Relaxed structures from a DFT study of interstitial H in a stack of amorphous SiO2 between Mo(110) electrodes with 1.8 more O per nm²

They can include metastable forms and reference structures, such as a clean host or a free molecule. Learned potentials proposed many of the starting structures, and made any amorphous part.

A periodic cell (HMo80O88Si42), relaxed in r2SCAN:
211
Lattice="10.3305 0 0 -0.961 10.8722 0 0.6395 -0.0669 28.3016" pbc="T T T"
Mo 0.24 2.471 0.002
Mo 8.003 3.106 0.049
Mo 2.781 4.31 0.032
Mo 5.112 6.461 0.019
Mo 2.451 7.206 0.042
Mo 7.4 8.562 0.029
Mo -0.454 10.706 0.05
Mo 8.164 0.481 0.12
Mo 2.949 1.733 0.092
Mo 5.318 3.788 0.05
Mo 7.73 5.875 0.126
Mo -0.146 7.766 0.059
Mo 2.104 9.858 0.13
Mo 4.387 0.008 2.167
Mo 9.374 1.395 2.216
Mo 6.733 2.109 2.225
Mo 4.143 2.744 2.236
Mo 1.454 3.438 2.218
Mo 9.146 4.117 2.237
Mo 6.514 4.806 2.213
Mo 3.874 5.48 2.18
Mo 1.219 6.148 2.237
Mo 8.915 6.828 2.207
Mo 6.237 7.534 2.175
Mo 3.634 8.181 2.216
Mo 0.988 8.888 2.217
Mo 8.687 9.539 2.174
Mo 6.022 10.26 2.181
Mo 1.682 0.741 2.26
Mo 8.193 0.386 4.436
Mo 5.558 1.054 4.442
Mo 2.901 1.723 4.448
Mo 7.962 3.095 4.446
Mo 2.668 4.447 4.442
Mo 7.705 5.819 4.443
Mo 5.056 6.491 4.435
Mo 2.433 7.17 4.439
Mo -0.221 7.857 4.443
Mo 7.464 8.542 4.422
Mo 4.83 9.207 4.425
Mo 2.185 9.891 4.448
Mo 0.25 2.439 4.476
Mo 5.305 3.776 4.463
Mo 0.023 5.149 4.475
Mo -0.467 10.591 4.454
Mo 4.37 0.034 6.621
Mo 6.274 7.527 6.624
Mo 1.003 8.879 6.641
Mo 1.679 0.74 6.703
Mo 9.384 1.408 6.734
Mo 6.735 2.075 6.702
Mo 4.086 2.756 6.701
Mo 1.453 3.435 6.69
Mo 9.13 4.132 6.706
Mo 6.498 4.772 6.662
Mo 3.84 5.484 6.681
Mo 1.216 6.145 6.714
Mo 8.889 6.862 6.671
Mo 3.633 8.169 6.676
Mo 8.677 9.568 6.706
Mo 6.043 10.212 6.666
Mo 5.577 1.009 8.764
Mo 2.963 1.634 8.79
Mo -0.038 5.095 8.823
Mo 7.687 5.925 8.784
Mo 5.135 6.469 8.763
Mo 4.837 9.261 8.765
Mo 2.184 9.904 8.757
Mo 8.238 0.466 8.866
Mo 0.175 2.562 8.934
Mo 7.843 3.076 8.907
Mo 2.591 4.353 8.949
Mo 2.487 7.267 8.946
Mo -0.257 7.891 8.853
Mo -0.411 10.397 8.925
Mo 5.23 3.911 8.962
Mo 7.35 8.572 8.96
O 1.845 2.713 10.05
O 9.34 6.289 10.335
O 9.792 0.643 10.438
O 6.456 3.189 10.621
O 4.098 6.924 10.56
Si 1.197 8.733 10.802
Si 4.266 5.313 10.922
O 7.048 8.473 10.925
O 2.696 4.966 11.387
Si 9.8 6.541 11.898
O 0.678 7.623 11.929
O 1.761 9.857 11.89
Si 9.758 0.577 12.066
Si 6.517 3.93 12.062
O 5.273 4.965 12.218
O 8.095 4.446 12.315
Si 7.6 8.566 12.411
O 0.22 5.171 12.451
O 8.907 1.827 12.636
O 8.307 10.02 12.628
O 0.887 0.797 12.682
Si 1.76 4.7 12.662
O 8.582 7.281 12.722
O 1.927 3.157 13.127
O 4.032 9.845 13.129
Si 8.351 3.158 13.343
Si 2.432 10.107 13.3
O 6.708 2.923 13.382
O 6.397 8.584 13.551
Si 1.741 1.662 13.709
O 3.084 0.745 13.879
O 2.354 5.582 13.883
Si 5.145 9.351 14.176
O 1.971 9.018 14.456
O 9.219 3.485 14.684
O 5.504 10.684 15.027
O 0.988 1.895 15.152
O 4.406 8.278 15.239
O 5.33 2.333 15.499
Si 2.353 5.313 15.458
Si 2.788 8.325 15.647
Si 0.093 3.127 15.741
O 3.756 4.568 15.828
O 1.07 4.433 15.948
Si 6.248 1.069 15.988
O 2.36 6.823 16.088
O 7.722 1.591 16.362
Si 4.904 3.605 16.396
H 5.054 7.424 16.394
O 6.27 4.495 16.73
O 2.735 9.25 16.968
O 9.804 2.7 17.206
O 5.254 6.873 17.234
O 5.554 0.616 17.385
Si 8.675 1.601 17.662
O 0.315 9.849 17.716
O 4.37 3.014 17.804
Si 6.469 5.7 17.757
O 9.312 0.139 17.902
O 7.973 6.209 17.991
Si 1.865 10.036 18.071
O 3.131 0.745 18.216
Si 4.549 1.494 18.322
Si 9.367 10.051 18.682
Si 4.425 6.724 18.781
O 2.903 6.231 18.866
O 8.716 8.573 18.855
O 7.795 1.872 19.021
O 5.566 5.598 19.122
O 0.196 6.599 19.065
Si 8.938 6.998 19.111
O 4.736 8.137 19.408
O 2.218 9.389 19.484
O 5.23 1.556 19.779
Si 1.583 6.27 19.893
Si 6.776 1.172 20.108
O 5.879 10.415 20.092
O 9.833 10.703 20.093
O 8.339 6.626 20.55
O 1.428 4.87 20.666
Si 5.22 9.059 20.665
O 1.975 7.371 21.004
Si 2.317 8.956 21.027
O 6.376 8.259 21.43
O 3.844 9.263 21.518
O 7.103 1.688 21.579
Si -0.2 10.516 21.692
Si 7.377 7.027 21.784
O 1.183 9.689 21.884
Si 1.292 4.326 22.2
O 6.497 5.758 22.175
O 8.807 9.757 22.227
O 10.294 3.388 22.297
O 1.004 1.007 22.506
O 2.546 3.349 22.593
O 8.25 7.436 23.073
Si 7.413 1.563 23.154
O 4.904 4.171 23.23
O 1.259 5.57 23.233
Si 10.354 2.062 23.259
O 8.974 1.225 23.36
Si 5.763 5.477 23.587
Si 8.387 8.965 23.583
O 7.259 3.014 23.795
Si 3.576 3.507 23.842
O 6.471 0.48 23.887
O 4.824 6.7 24.021
O 7.027 9.351 24.357
O 9.672 9.136 24.546
O 3.993 2.23 24.737
O 0.467 2.56 24.727
O 4.34 9.103 24.682
O 6.828 5.266 24.805
Si 1.762 5.642 24.813
O 2.955 4.555 24.893
Si 5.642 10.067 24.885
O 2.438 7.132 25.015
Si 4.026 7.569 25.134
Si 7.242 3.757 25.216
O 0.457 5.076 25.641
O 8.656 3.583 25.983
O 6.053 3.118 26.121
Si 10.375 3.469 26.07
Si 9.792 9.056 26.136
Si 4.501 2.383 26.327
O 5.71 10.446 26.453
O 4.597 7.399 26.668
O 9.299 7.623 26.758
O 0.934 9.337 26.772
O 8.824 10.137 26.91
O 2.439 5.568 27.206
Mo 6.141 0.871 28.242
Mo 5.487 9.104 28.153
Mo 0.757 5.104 28.299

A periodic cell (HMo80O88Si42, net moment 1 μB), relaxed in r2SCAN:
211
Lattice="10.3305 0 0 -0.961 10.8722 0 0.6395 -0.0669 28.3016" pbc="T T T"
Mo 0.254 2.45 0.004
Mo 8.006 3.107 0.041
Mo 5.338 3.781 0.037
Mo 2.788 4.305 0.037
Mo 5.136 6.445 0.016
Mo 2.469 7.208 0.045
Mo 7.395 8.561 0.027
Mo -0.439 10.69 0.034
Mo 8.175 0.468 0.113
Mo 2.97 1.729 0.079
Mo 7.751 5.877 0.092
Mo -0.092 7.776 0.061
Mo 2.119 9.869 0.137
Mo 4.403 0.002 2.156
Mo 9.391 1.389 2.205
Mo 6.749 2.105 2.219
Mo 4.16 2.736 2.226
Mo 1.468 3.434 2.204
Mo 9.161 4.112 2.218
Mo 6.531 4.796 2.208
Mo 3.892 5.471 2.172
Mo 1.235 6.14 2.231
Mo 8.93 6.815 2.186
Mo 6.253 7.524 2.171
Mo 3.651 8.176 2.212
Mo 1.001 8.88 2.218
Mo 8.702 9.531 2.167
Mo 6.036 10.258 2.177
Mo 1.696 0.732 2.256
Mo 8.209 0.383 4.427
Mo 5.574 1.053 4.437
Mo 2.92 1.718 4.438
Mo 7.981 3.09 4.436
Mo 2.686 4.442 4.435
Mo 7.725 5.813 4.43
Mo 5.073 6.49 4.428
Mo 2.45 7.164 4.431
Mo -0.202 7.853 4.435
Mo 7.483 8.535 4.413
Mo 4.845 9.205 4.42
Mo 2.204 9.888 4.443
Mo -0.452 10.588 4.446
Mo 0.266 2.437 4.467
Mo 5.324 3.774 4.454
Mo 0.039 5.145 4.462
Mo 4.384 0.031 6.617
Mo 6.292 7.523 6.611
Mo 1.021 8.877 6.633
Mo 1.694 0.739 6.694
Mo 9.398 1.407 6.722
Mo 6.751 2.073 6.697
Mo 4.101 2.755 6.697
Mo 1.469 3.433 6.679
Mo 9.149 4.128 6.702
Mo 6.517 4.767 6.651
Mo 3.855 5.483 6.67
Mo 1.234 6.143 6.706
Mo 8.907 6.858 6.663
Mo 3.647 8.169 6.671
Mo 8.695 9.566 6.693
Mo 6.057 10.21 6.656
Mo 5.156 6.466 8.744
Mo 5.598 1.003 8.762
Mo 2.979 1.639 8.779
Mo -0.015 5.098 8.815
Mo 7.715 5.925 8.777
Mo -0.234 7.891 8.843
Mo 4.852 9.267 8.761
Mo 2.199 9.909 8.757
Mo 8.253 0.469 8.852
Mo 0.193 2.55 8.93
Mo 7.859 3.083 8.908
Mo 5.244 3.923 8.947
Mo 2.5 7.271 8.933
Mo -0.396 10.406 8.896
Mo 2.613 4.358 8.954
Mo 7.372 8.576 8.953
O 1.867 2.725 10.037
O 9.356 6.293 10.311
O 9.826 0.684 10.388
O 4.128 6.956 10.524
O 6.468 3.224 10.592
Si 1.201 8.73 10.808
Si 4.277 5.347 10.921
O 7.09 8.477 10.881
O 2.704 5.013 11.36
O 1.757 9.878 11.844
Si 9.8 6.531 11.893
O 0.677 7.619 11.907
Si 9.787 0.61 12.033
Si 6.54 3.953 12.052
O 5.298 4.994 12.187
O 8.12 4.459 12.283
O 0.242 5.172 12.419
Si 7.619 8.59 12.39
O 8.373 10.026 12.541
O 0.91 0.858 12.631
O 8.894 1.837 12.575
Si 1.789 4.727 12.667
O 8.581 7.287 12.685
O 4.044 9.901 13.027
O 1.983 3.177 13.07
O 6.724 2.939 13.348
Si 8.37 3.165 13.328
Si 2.45 10.12 13.268
O 6.397 8.66 13.465
Si 1.777 1.695 13.681
O 3.104 0.763 13.821
O 2.376 5.607 13.875
Si 5.136 9.411 14.115
O 1.988 9.029 14.399
O 9.261 3.486 14.639
O 5.504 10.749 14.943
O 1.026 1.927 15.111
O 4.398 8.338 15.12
O 5.32 2.348 15.462
Si 2.392 5.35 15.47
Si 2.831 8.36 15.619
Si 0.127 3.149 15.727
O 3.773 4.58 15.814
O 1.088 4.462 15.914
Si 6.253 1.104 15.95
H 5.703 7.453 15.993
O 2.38 6.867 16.064
O 7.736 1.621 16.314
Si 4.988 3.668 16.362
O 6.367 4.533 16.487
O 6.523 7.229 16.456
O 2.743 9.347 16.885
O 9.836 2.684 17.168
Si 6.641 5.901 17.345
O 5.593 0.632 17.356
Si 8.693 1.589 17.612
O 0.333 9.915 17.674
O 9.306 0.113 17.821
O 4.488 3.054 17.785
O 8.128 6.01 18.016
Si 1.887 10.074 18.031
O 3.184 0.778 18.23
Si 4.608 1.531 18.296
O 5.476 5.748 18.475
Si 9.354 10.02 18.61
O 8.734 8.534 18.763
O 7.848 1.841 18.997
O 2.84 6.124 18.981
O 0.198 6.605 19.099
Si 8.937 6.953 19.064
O 4.749 8.031 19.373
O 2.19 9.357 19.426
Si 4.394 6.426 19.45
O 5.287 1.569 19.764
Si 1.535 6.265 19.957
O 5.878 10.369 19.999
Si 6.821 1.123 20.056
O 9.762 10.678 20.05
O 8.311 6.684 20.53
Si 5.2 9.021 20.578
O 1.288 4.9 20.785
Si 2.301 8.973 20.978
O 1.917 7.4 21.059
O 6.341 8.295 21.465
O 3.833 9.286 21.45
O 7.188 1.574 21.555
Si -0.225 10.529 21.634
Si 7.351 7.057 21.751
O 1.187 9.762 21.831
O 6.489 5.767 22.157
O 8.807 9.771 22.244
Si 1.203 4.351 22.291
O 10.206 3.415 22.43
O 0.944 1.034 22.452
O 2.47 3.365 22.649
Si 7.415 1.515 23.137
O 8.216 7.43 23.068
O 4.865 4.185 23.212
Si 10.333 2.04 23.297
O 1.206 5.569 23.362
O 8.96 1.207 23.484
Si 5.756 5.476 23.556
Si 8.377 8.951 23.567
O 7.2 2.978 23.75
Si 3.552 3.515 23.84
O 6.452 0.464 23.898
O 4.832 6.691 24.055
O 7.04 9.349 24.39
O 9.661 9.071 24.552
O 3.993 2.228 24.721
O 4.34 9.098 24.722
O 0.508 2.508 24.774
O 6.818 5.233 24.782
O 2.97 4.539 24.945
Si 1.777 5.628 24.902
Si 5.649 10.057 24.883
O 2.451 7.124 25.088
Si 7.232 3.722 25.165
Si 4.038 7.562 25.153
O 0.478 5.045 25.769
O 8.648 3.543 25.941
O 6.06 3.095 26.122
Si 10.358 3.416 26.078
Si 9.774 9.001 26.131
Si 4.509 2.358 26.294
O 5.719 10.443 26.464
O 4.623 7.406 26.7
O 9.286 7.579 26.801
O 0.917 9.286 26.769
O 8.825 10.092 26.925
O 2.474 5.568 27.209
Mo 5.511 9.095 28.135
Mo 6.167 0.866 28.221
Mo 0.765 5.077 28.254

A periodic cell (HMo80O88Si42, net moment 1 μB), relaxed in r2SCAN:
211
Lattice="10.3305 0 0 -0.961 10.8722 0 0.6395 -0.0669 28.3016" pbc="T T T"
Mo 0.253 2.453 0.01
Mo 5.134 6.454 0.033
Mo 7.377 8.573 0.047
Mo -0.439 10.684 0.027
Mo 8.17 0.473 0.12
Mo 2.965 1.738 0.092
Mo 8.008 3.119 0.051
Mo 5.344 3.791 0.055
Mo 2.786 4.309 0.055
Mo 7.761 5.896 0.087
Mo 2.471 7.216 0.057
Mo -0.068 7.808 0.071
Mo 2.127 9.889 0.167
Mo 4.402 0.006 2.17
Mo 9.391 1.393 2.21
Mo 6.749 2.111 2.231
Mo 4.158 2.74 2.241
Mo 1.467 3.439 2.215
Mo 9.159 4.119 2.225
Mo 6.53 4.8 2.222
Mo 3.891 5.476 2.186
Mo 1.233 6.145 2.244
Mo 8.925 6.82 2.193
Mo 6.25 7.526 2.185
Mo 3.649 8.18 2.227
Mo 0.996 8.883 2.233
Mo 8.699 9.537 2.177
Mo 6.034 10.266 2.192
Mo 1.69 0.736 2.266
Mo 8.207 0.388 4.438
Mo 2.919 1.722 4.45
Mo 7.981 3.095 4.444
Mo 2.684 4.446 4.448
Mo 7.724 5.819 4.442
Mo 5.071 6.495 4.441
Mo 2.449 7.168 4.446
Mo -0.204 7.859 4.447
Mo 7.481 8.54 4.425
Mo 4.844 9.21 4.434
Mo 5.573 1.06 4.45
Mo 0.263 2.441 4.477
Mo 5.322 3.78 4.465
Mo 0.036 5.15 4.471
Mo 2.203 9.893 4.456
Mo -0.455 10.592 4.457
Mo 4.381 0.033 6.63
Mo 6.291 7.528 6.626
Mo 1.019 8.88 6.645
Mo 1.691 0.742 6.705
Mo 9.395 1.411 6.731
Mo 6.748 2.077 6.708
Mo 4.099 2.759 6.709
Mo 1.466 3.438 6.689
Mo 9.146 4.133 6.712
Mo 6.515 4.771 6.661
Mo 3.854 5.487 6.683
Mo 1.23 6.146 6.718
Mo 8.904 6.862 6.674
Mo 3.645 8.173 6.684
Mo 8.693 9.57 6.704
Mo 6.055 10.214 6.668
Mo 5.601 1.01 8.778
Mo 2.979 1.643 8.788
Mo -0.019 5.102 8.826
Mo 7.712 5.925 8.791
Mo 5.152 6.469 8.759
Mo 4.851 9.275 8.774
Mo 2.201 9.916 8.77
Mo 8.251 0.468 8.861
Mo 0.188 2.554 8.939
Mo 7.859 3.091 8.919
Mo 2.499 7.272 8.943
Mo -0.237 7.895 8.855
Mo -0.401 10.41 8.903
Mo 5.244 3.924 8.957
Mo 2.608 4.36 8.964
Mo 7.368 8.579 8.966
O 1.864 2.724 10.045
O 9.353 6.297 10.326
O 9.824 0.685 10.394
O 4.126 6.948 10.543
O 6.46 3.205 10.603
Si 1.2 8.718 10.814
Si 4.273 5.338 10.929
O 7.061 8.459 10.895
O 2.692 5.003 11.352
O 1.78 9.877 11.826
Si 9.791 6.54 11.908
O 0.662 7.635 11.933
Si 9.779 0.598 12.036
Si 6.53 3.934 12.064
O 5.284 4.972 12.2
O 8.107 4.449 12.297
O 0.235 5.184 12.439
Si 7.596 8.583 12.402
O 8.342 10.023 12.54
O 0.905 0.809 12.644
O 8.907 1.839 12.579
Si 1.779 4.712 12.658
O 8.565 7.285 12.698
O 1.938 3.155 13.04
O 4.053 9.905 13.026
Si 8.366 3.156 13.337
Si 2.46 10.13 13.255
O 6.721 2.917 13.359
O 6.389 8.66 13.494
Si 1.769 1.678 13.669
O 3.118 0.779 13.796
O 2.411 5.558 13.867
Si 5.124 9.415 14.134
O 1.985 9.054 14.393
O 9.255 3.472 14.651
O 5.47 10.755 14.97
O 1.03 1.91 15.105
O 4.379 8.334 15.127
O 5.308 2.373 15.498
Si 2.382 5.345 15.465
Si 2.809 8.364 15.614
Si 0.129 3.127 15.727
O 1.094 4.438 15.909
O 3.784 4.635 15.876
H 5.831 7.344 15.893
Si 6.235 1.116 15.974
O 2.29 6.875 16.017
O 7.724 1.62 16.332
Si 4.968 3.673 16.422
O 6.653 7.152 16.366
O 6.36 4.5 16.618
O 2.701 9.338 16.895
O 9.847 2.655 17.168
O 5.575 0.646 17.381
Si 6.728 5.9 17.379
Si 8.683 1.59 17.629
O 0.297 9.975 17.662
O 4.417 3.043 17.817
O 9.25 0.098 17.868
O 8.229 5.99 18.013
Si 1.848 10.056 18.054
O 3.193 0.735 18.327
Si 4.594 1.528 18.342
Si 4.262 6.904 18.458
O 5.599 5.965 18.57
Si 9.337 10.024 18.631
O 8.775 8.515 18.787
O 7.852 1.898 19.01
O 2.93 6.157 19.046
Si 9.004 6.935 19.092
O 0.267 6.61 19.164
O 4.671 8.262 19.24
O 2.071 9.257 19.424
O 5.299 1.601 19.792
Si 1.623 6.269 20.007
Si 6.84 1.184 20.085
O 5.934 10.436 20.052
O 9.753 10.682 20.07
O 8.333 6.645 20.532
Si 5.186 9.082 20.522
O 1.383 4.875 20.788
Si 2.292 8.959 20.989
O 1.985 7.377 21.138
O 6.291 8.241 21.338
O 3.824 9.347 21.402
O 7.198 1.654 21.578
Si 7.302 7.027 21.692
Si -0.234 10.516 21.653
O 1.175 9.741 21.845
O 6.427 5.753 22.117
Si 1.241 4.322 22.289
O 8.793 9.759 22.254
O 10.234 3.396 22.404
O 0.947 1.009 22.486
O 2.491 3.329 22.678
O 8.124 7.421 23.031
Si 7.416 1.54 23.157
Si 10.335 2.037 23.303
O 4.875 4.176 23.256
O 1.219 5.542 23.36
O 8.958 1.209 23.491
Si 5.753 5.487 23.551
Si 8.331 8.924 23.556
O 7.219 2.995 23.788
O 6.441 0.483 23.899
Si 3.563 3.499 23.874
O 4.829 6.699 24.057
O 7.001 9.348 24.375
O 9.603 8.988 24.56
O 4.313 9.108 24.718
O 4.008 2.213 24.755
O 0.489 2.528 24.779
O 6.842 5.272 24.761
Si 1.78 5.619 24.9
Si 5.623 10.068 24.88
O 2.968 4.525 24.97
O 2.448 7.115 25.088
Si 7.237 3.767 25.183
Si 4.03 7.568 25.155
O 0.481 5.058 25.777
O 8.645 3.584 25.975
O 6.048 3.168 26.136
Si 10.357 3.432 26.09
Si 9.725 8.96 26.138
Si 4.534 2.362 26.32
O 5.7 10.444 26.463
O 4.615 7.422 26.705
O 9.242 7.548 26.845
O 0.873 9.25 26.752
O 8.798 10.074 26.927
O 2.48 5.575 27.227
Mo 5.513 9.1 28.135
Mo 6.164 0.872 28.231
Mo 0.771 5.087 28.269

A periodic cell (Mo80O88Si42), relaxed in r2SCAN:
210
Lattice="10.3305 0 0 -0.961 10.8722 0 0.6395 -0.0669 28.3016" pbc="T T T"
Mo 8.024 3.118 0.027
Mo 5.345 3.79 0.03
Mo 2.802 4.312 0.022
Mo 5.139 6.459 0.004
Mo 2.477 7.214 0.032
Mo -0.083 7.792 0.048
Mo 7.403 8.57 0.016
Mo -0.432 10.705 0.025
Mo 8.184 0.486 0.103
Mo 2.975 1.736 0.075
Mo 7.761 5.889 0.082
Mo 2.126 9.879 0.129
Mo 4.41 0.011 2.147
Mo 1.701 0.743 2.245
Mo 9.397 1.401 2.194
Mo 6.756 2.115 2.208
Mo 4.166 2.746 2.216
Mo 1.475 3.442 2.197
Mo 9.168 4.122 2.208
Mo 6.538 4.807 2.195
Mo 3.899 5.482 2.162
Mo 1.24 6.149 2.222
Mo 8.935 6.827 2.176
Mo 6.259 7.535 2.158
Mo 3.657 8.184 2.202
Mo 1.008 8.889 2.208
Mo 8.708 9.542 2.156
Mo 6.042 10.267 2.165
Mo 8.215 0.393 4.416
Mo 5.58 1.063 4.425
Mo 2.927 1.727 4.428
Mo 7.987 3.101 4.424
Mo 5.33 3.784 4.443
Mo 2.692 4.452 4.425
Mo 7.731 5.824 4.419
Mo 5.079 6.499 4.416
Mo 2.457 7.174 4.422
Mo -0.196 7.864 4.424
Mo 7.488 8.545 4.402
Mo 4.852 9.214 4.409
Mo 2.21 9.897 4.433
Mo -0.446 10.597 4.435
Mo 0.272 2.446 4.457
Mo 0.045 5.155 4.451
Mo 4.391 0.039 6.606
Mo 6.522 4.777 6.639
Mo 6.298 7.532 6.601
Mo 1.027 8.885 6.623
Mo 6.062 10.219 6.644
Mo 1.7 0.747 6.683
Mo 9.404 1.415 6.71
Mo 6.756 2.082 6.686
Mo 4.107 2.763 6.685
Mo 1.475 3.442 6.667
Mo 9.154 4.137 6.691
Mo 3.861 5.492 6.66
Mo 1.239 6.151 6.696
Mo 8.913 6.867 6.653
Mo 3.653 8.177 6.66
Mo 8.701 9.575 6.68
Mo 5.16 6.474 8.735
Mo 2.207 9.915 8.746
Mo 8.259 0.473 8.838
Mo 5.607 1.013 8.754
Mo 2.985 1.646 8.767
Mo -0.011 5.104 8.802
Mo 7.718 5.93 8.768
Mo -0.228 7.901 8.832
Mo 4.858 9.279 8.75
Mo 0.196 2.556 8.919
Mo 7.863 3.095 8.896
Mo 5.251 3.929 8.932
Mo 2.616 4.364 8.943
Mo 2.508 7.279 8.924
Mo 7.379 8.586 8.938
Mo -0.389 10.414 8.884
O 1.872 2.729 10.024
O 9.36 6.301 10.298
O 9.838 0.703 10.368
O 4.129 6.955 10.517
O 6.465 3.215 10.579
Si 1.211 8.747 10.803
Si 4.278 5.345 10.906
O 7.085 8.469 10.865
O 2.7 5.006 11.332
O 1.766 9.885 11.846
Si 9.806 6.543 11.878
O 0.684 7.628 11.893
Si 9.795 0.616 12.012
Si 6.534 3.944 12.04
O 5.291 4.984 12.175
O 8.111 4.456 12.273
O 0.241 5.181 12.406
Si 7.62 8.597 12.371
O 8.383 10.029 12.506
O 0.914 0.853 12.62
O 8.902 1.841 12.556
Si 1.788 4.726 12.641
O 8.586 7.295 12.672
O 4.058 9.925 13.012
O 1.967 3.177 13.05
O 6.722 2.929 13.336
Si 8.367 3.162 13.313
Si 2.466 10.133 13.268
O 6.415 8.68 13.457
Si 1.777 1.696 13.668
O 3.113 0.782 13.812
O 2.394 5.598 13.844
Si 5.137 9.408 14.109
O 1.994 9.061 14.413
O 9.247 3.481 14.632
O 5.498 10.752 14.945
O 1.02 1.927 15.097
O 4.397 8.338 15.076
Si 2.396 5.348 15.438
O 5.349 2.37 15.486
Si 2.863 8.347 15.598
Si 0.123 3.15 15.711
O 3.768 4.562 15.797
O 1.086 4.463 15.885
Si 6.256 1.098 15.959
O 2.362 6.86 16.028
O 7.746 1.592 16.326
Si 4.915 3.624 16.421
O 6.285 4.432 16.832
O 2.773 9.28 16.914
O 9.834 2.696 17.161
O 5.247 6.777 17.325
O 5.572 0.637 17.358
Si 8.705 1.589 17.619
O 0.342 9.849 17.677
O 9.348 0.127 17.838
O 4.296 2.986 17.778
Si 6.412 5.7 17.833
O 7.965 6.159 18.041
Si 1.895 9.995 18.046
O 3.168 0.693 18.279
Si 4.56 1.49 18.311
Si 9.385 10.029 18.631
Si 4.475 6.65 18.784
O 8.742 8.557 18.817
O 2.916 6.186 18.885
O 7.848 1.831 19
O 0.203 6.582 19.076
Si 8.937 6.975 19.095
O 5.597 5.523 19.279
O 2.184 9.286 19.447
O 4.695 8.068 19.487
O 5.279 1.578 19.755
Si 1.605 6.257 19.88
Si 6.811 1.142 20.069
O 5.871 10.385 20.078
O 9.813 10.693 20.059
O 8.365 6.679 20.572
O 1.41 4.857 20.672
Si 5.197 9.035 20.664
O 1.98 7.335 21.036
Si 2.313 8.921 21.002
O 6.353 8.277 21.494
O 3.82 9.296 21.518
O 7.165 1.642 21.554
Si -0.203 10.504 21.646
Si 7.371 7.041 21.775
O 1.171 9.673 21.848
Si 1.278 4.323 22.189
O 6.522 5.752 22.187
O 8.802 9.769 22.228
O 10.282 3.384 22.32
O 0.998 0.995 22.478
O 2.533 3.345 22.6
Si 7.432 1.548 23.127
O 8.233 7.433 23.09
O 4.903 4.176 23.233
Si 10.368 2.044 23.251
O 1.244 5.554 23.251
O 8.984 1.223 23.415
Si 5.778 5.475 23.578
Si 8.383 8.962 23.564
O 7.252 3.004 23.765
Si 3.574 3.508 23.827
O 6.476 0.488 23.888
O 4.845 6.696 24.043
O 7.044 9.363 24.381
O 9.669 9.104 24.544
O 4 2.228 24.725
O 0.501 2.547 24.726
O 4.347 9.108 24.697
O 6.823 5.245 24.82
Si 1.773 5.635 24.803
O 2.96 4.543 24.903
Si 5.653 10.073 24.87
O 2.451 7.123 25.029
Si 4.036 7.571 25.128
Si 7.252 3.734 25.186
O 0.483 5.075 25.682
Si 10.387 3.455 26.045
O 8.669 3.566 25.964
O 6.083 3.076 26.122
Si 9.782 9.02 26.122
Si 4.517 2.37 26.296
O 5.715 10.454 26.451
O 4.608 7.417 26.68
O 9.294 7.596 26.787
O 0.926 9.301 26.758
O 8.83 10.106 26.919
O 2.481 5.574 27.203
Mo 5.513 9.106 28.124
Mo 6.172 0.876 28.212
Mo 0.906 2.403 28.286
Mo 0.782 5.098 28.257
